Relaxed structures: Fm-3m Pd(111) on P63/mmc Pt2B(0001)

13 cells of Pd(111) on 12 of Pt2B(0001), with [13-4] along [1-100]; the film is strained by +1.9% and +1.9% in the plane and −1.6% along its normal. The learned potential PET-MAD placed the film on the substrate, for up to three pairs of terminations. DFT then relaxed up to 6 Å on each side of the interface, with the rest of the substrate held and the rest of the film rigid, and the same atoms of each slab alone.

The interface (B36Pd78Pt72), relaxed in r2SCAN+rVV10:
186
Lattice="0 10.1265 0 -8.7698 -5.0633 0 0 0 40.32" pbc="T T F"
Pt -8.768 -3.38 6.944
Pt -7.306 -0.848 6.944
Pt -4.383 -0.848 6.944
Pt -8.768 1.683 6.944
Pt -5.845 1.683 6.944
Pt -2.921 1.683 6.944
Pt -7.306 4.215 6.944
Pt -4.383 4.215 6.944
Pt -1.46 4.215 6.944
Pt -5.845 6.746 6.944
Pt -2.921 6.746 6.944
Pt -1.46 9.278 6.944
B -8.765 -1.689 8.286
B -5.842 -1.689 8.286
B -7.303 0.843 8.286
B -4.38 0.843 8.286
B -1.457 0.843 8.286
B -8.765 3.375 8.286
B -5.842 3.375 8.286
B -2.918 3.375 8.286
B -7.303 5.906 8.286
B -4.38 5.906 8.286
B -1.457 5.906 8.286
B -2.918 8.438 8.286
Pt -8.766 -3.373 9.739
Pt -5.843 -3.373 9.739
Pt -7.305 -0.841 9.739
Pt -4.381 -0.841 9.739
Pt -1.458 -0.841 9.739
Pt -8.766 1.691 9.739
Pt -5.843 1.691 9.739
Pt -2.92 1.691 9.739
Pt -7.305 4.222 9.739
Pt -4.381 4.222 9.739
Pt -1.458 4.222 9.739
Pt -2.92 6.754 9.739
Pt -7.308 -4.219 12.113
Pt -5.846 -1.688 12.113
Pt -2.923 -1.688 12.113
Pt -7.308 0.844 12.113
Pt -4.385 0.844 12.113
Pt -1.462 0.844 12.113
Pt -5.846 3.375 12.113
Pt -2.923 3.375 12.113
Pt 0 3.375 12.113
Pt -4.385 5.907 12.113
Pt -1.462 5.907 12.113
Pt 0 8.439 12.113
B -5.846 -3.376 13.499
B -7.308 -0.844 13.499
B -4.385 -0.844 13.499
B -1.462 -0.844 13.499
B -5.846 1.688 13.499
B -2.923 1.688 13.499
B 0 1.688 13.499
B -7.308 4.219 13.499
B -4.385 4.219 13.499
B -1.462 4.219 13.499
B -2.923 6.751 13.499
B 0 6.751 13.499
Pt -7.308 -4.219 14.885
Pt -5.846 -1.688 14.885
Pt -2.923 -1.688 14.885
Pt -7.308 0.844 14.885
Pt -4.385 0.844 14.885
Pt -1.462 0.844 14.885
Pt -5.846 3.375 14.885
Pt -2.923 3.375 14.885
Pt 0 3.375 14.885
Pt -4.385 5.907 14.885
Pt -1.462 5.907 14.885
Pt 0 8.439 14.885
Pt -8.748 -3.392 17.25
Pt -5.804 -3.342 17.257
Pt -7.304 -0.815 17.252
Pt -4.35 -0.834 17.265
Pt -5.838 1.7 17.276
Pt -2.909 1.656 17.265
Pt -7.282 4.222 17.271
Pt -4.37 4.226 17.275
Pt -1.48 4.211 17.257
Pt -2.907 6.763 17.27
Pt -0.014 6.758 17.265
Pt -1.437 9.258 17.271
B -8.763 -1.696 18.6
B -5.848 -1.645 18.631
B -1.427 0.83 18.641
B -7.321 0.874 18.642
B -2.922 3.326 18.64
B -7.248 5.93 18.622
B -2.912 -1.674 18.681
B -4.405 0.869 18.657
B -8.714 3.386 18.667
B -5.814 3.39 18.656
B -4.365 5.903 18.652
B -1.463 5.876 18.659
Pt -8.725 -3.382 19.986
Pt -5.789 -3.324 20.011
Pt -7.345 -0.817 19.992
Pt -4.409 -0.815 20.027
Pt -2.913 1.611 20.029
Pt -5.896 1.721 20.046
Pt -4.325 4.209 20.045
Pt -1.46 4.159 20.006
Pt -7.246 4.278 20.037
Pt -2.907 6.75 20.043
Pt -0.04 6.774 20.029
Pt -1.426 9.272 20.043
Pd -5.685 3.489 22.345
Pd -4.332 -2.03 22.389
Pd -2.341 0.046 22.392
Pd -4.964 0.729 22.373
Pd -7.626 1.539 22.4
Pd -2.952 2.812 22.386
Pd -8.443 4.297 22.405
Pd -3.634 5.462 22.384
Pd -6.418 6.168 22.448
Pd -1.599 7.429 22.365
Pd -6.987 -1.23 22.495
Pd -0.308 1.99 22.503
Pd -0.875 4.739 22.46
Pd -3.891 -0.415 24.612
Pd -6.551 0.399 24.633
Pd -1.886 1.568 24.642
Pd -4.547 2.334 24.582
Pd -7.234 3.142 24.599
Pd -2.501 4.296 24.626
Pd -5.196 5.038 24.607
Pd -0.466 6.278 24.629
Pd -3.169 6.998 24.612
Pd -1.196 8.981 24.619
Pd -7.932 -4.289 24.66
Pd -5.879 -2.377 24.65
Pd -8.587 -1.54 24.682
Pd -7.458 -2.749 26.847
Pd -2.744 -1.583 26.827
Pd -5.442 -0.808 26.834
Pd -8.13 -0.001 26.841
Pd -0.729 0.374 26.839
Pd -3.433 1.138 26.823
Pd -6.109 1.939 26.817
Pd -1.395 3.094 26.842
Pd -4.079 3.863 26.818
Pd -6.775 4.656 26.827
Pd -2.049 5.826 26.831
Pd -4.747 6.584 26.83
Pd -0.034 7.793 26.826
Pd -4.304 -1.985 29.022
Pd -7.003 -1.206 29.022
Pd -2.281 -0.038 29.022
Pd -4.979 0.741 29.022
Pd -7.678 1.52 29.022
Pd -0.257 1.91 29.022
Pd -2.955 2.689 29.022
Pd -5.654 3.468 29.022
Pd -8.352 4.247 29.022
Pd -0.931 4.636 29.022
Pd -3.63 5.415 29.022
Pd -6.328 6.194 29.022
Pd -1.606 7.363 29.022
Pd -7.902 -4.323 31.206
Pd -5.878 -2.376 31.206
Pd -8.576 -1.597 31.206
Pd -3.854 -0.429 31.206
Pd -6.553 0.35 31.206
Pd -1.83 1.519 31.206
Pd -4.529 2.298 31.206
Pd -7.227 3.077 31.206
Pd -2.505 4.245 31.206
Pd -5.203 5.024 31.206
Pd -0.481 6.193 31.206
Pd -3.18 6.972 31.206
Pd -1.156 8.919 31.206
Pd -7.45 -2.763 33.417
Pd -5.426 -0.815 33.417
Pd -8.125 -0.036 33.417
Pd -0.704 0.353 33.417
Pd -3.402 1.132 33.417
Pd -6.101 1.911 33.417
Pd -1.379 3.079 33.417
Pd -4.077 3.858 33.417
Pd -6.775 4.637 33.417
Pd -2.053 5.806 33.417
Pd -4.752 6.585 33.417
Pd -0.029 7.753 33.417
Pd -2.728 8.532 33.417

The strained slab of Fm-3m Pd(111) alone (Pd78), relaxed in r2SCAN+rVV10:
78
Lattice="0 10.1265 0 -8.7698 -5.0633 0 0 0 24" pbc="T T F"
Pd -4.313 -1.955 6.514
Pd -7.011 -1.174 6.515
Pd -2.289 -0.007 6.517
Pd -4.986 0.773 6.515
Pd -7.683 1.554 6.515
Pd -0.266 1.943 6.516
Pd -2.958 2.719 6.514
Pd -5.659 3.499 6.514
Pd -8.358 4.28 6.515
Pd -0.937 4.672 6.516
Pd -3.634 5.446 6.515
Pd -6.336 6.225 6.514
Pd -1.612 7.396 6.515
Pd -7.913 -4.29 8.727
Pd -5.89 -2.344 8.726
Pd -8.587 -1.564 8.727
Pd -3.867 -0.396 8.726
Pd -6.564 0.383 8.727
Pd -1.842 1.551 8.727
Pd -4.538 2.33 8.725
Pd -7.235 3.11 8.726
Pd -2.515 4.279 8.725
Pd -5.214 5.057 8.726
Pd -0.49 6.229 8.728
Pd -3.19 7.005 8.725
Pd -1.164 8.953 8.727
Pd -7.464 -2.734 10.908
Pd -2.742 -1.565 10.906
Pd -5.441 -0.787 10.908
Pd -8.139 -0.007 10.908
Pd -0.72 0.383 10.908
Pd -3.418 1.161 10.907
Pd -6.115 1.941 10.907
Pd -1.393 3.109 10.907
Pd -4.092 3.888 10.906
Pd -6.789 4.667 10.908
Pd -2.067 5.836 10.907
Pd -4.765 6.614 10.906
Pd -0.043 7.784 10.908
Pd -4.316 -1.955 13.091
Pd -7.014 -1.176 13.091
Pd -2.292 -0.007 13.091
Pd -4.99 0.772 13.091
Pd -7.689 1.551 13.091
Pd -0.268 1.94 13.091
Pd -2.966 2.719 13.091
Pd -5.665 3.498 13.091
Pd -8.363 4.277 13.091
Pd -0.943 4.666 13.091
Pd -3.641 5.446 13.091
Pd -6.339 6.224 13.091
Pd -1.617 7.393 13.091
Pd -7.913 -4.293 15.275
Pd -5.889 -2.346 15.275
Pd -8.588 -1.567 15.275
Pd -3.865 -0.398 15.275
Pd -6.564 0.381 15.275
Pd -1.841 1.549 15.275
Pd -4.54 2.328 15.275
Pd -7.238 3.107 15.275
Pd -2.516 4.276 15.275
Pd -5.215 5.055 15.275
Pd -0.492 6.223 15.275
Pd -3.191 7.002 15.275
Pd -1.167 8.949 15.275
Pd -7.461 -2.732 17.486
Pd -2.739 -1.564 17.486
Pd -5.437 -0.785 17.486
Pd -8.136 -0.006 17.486
Pd -0.715 0.383 17.486
Pd -3.414 1.162 17.486
Pd -6.112 1.941 17.486
Pd -1.39 3.11 17.486
Pd -4.088 3.889 17.486
Pd -6.787 4.668 17.486
Pd -2.064 5.836 17.486
Pd -4.763 6.615 17.486
Pd -0.041 7.784 17.486
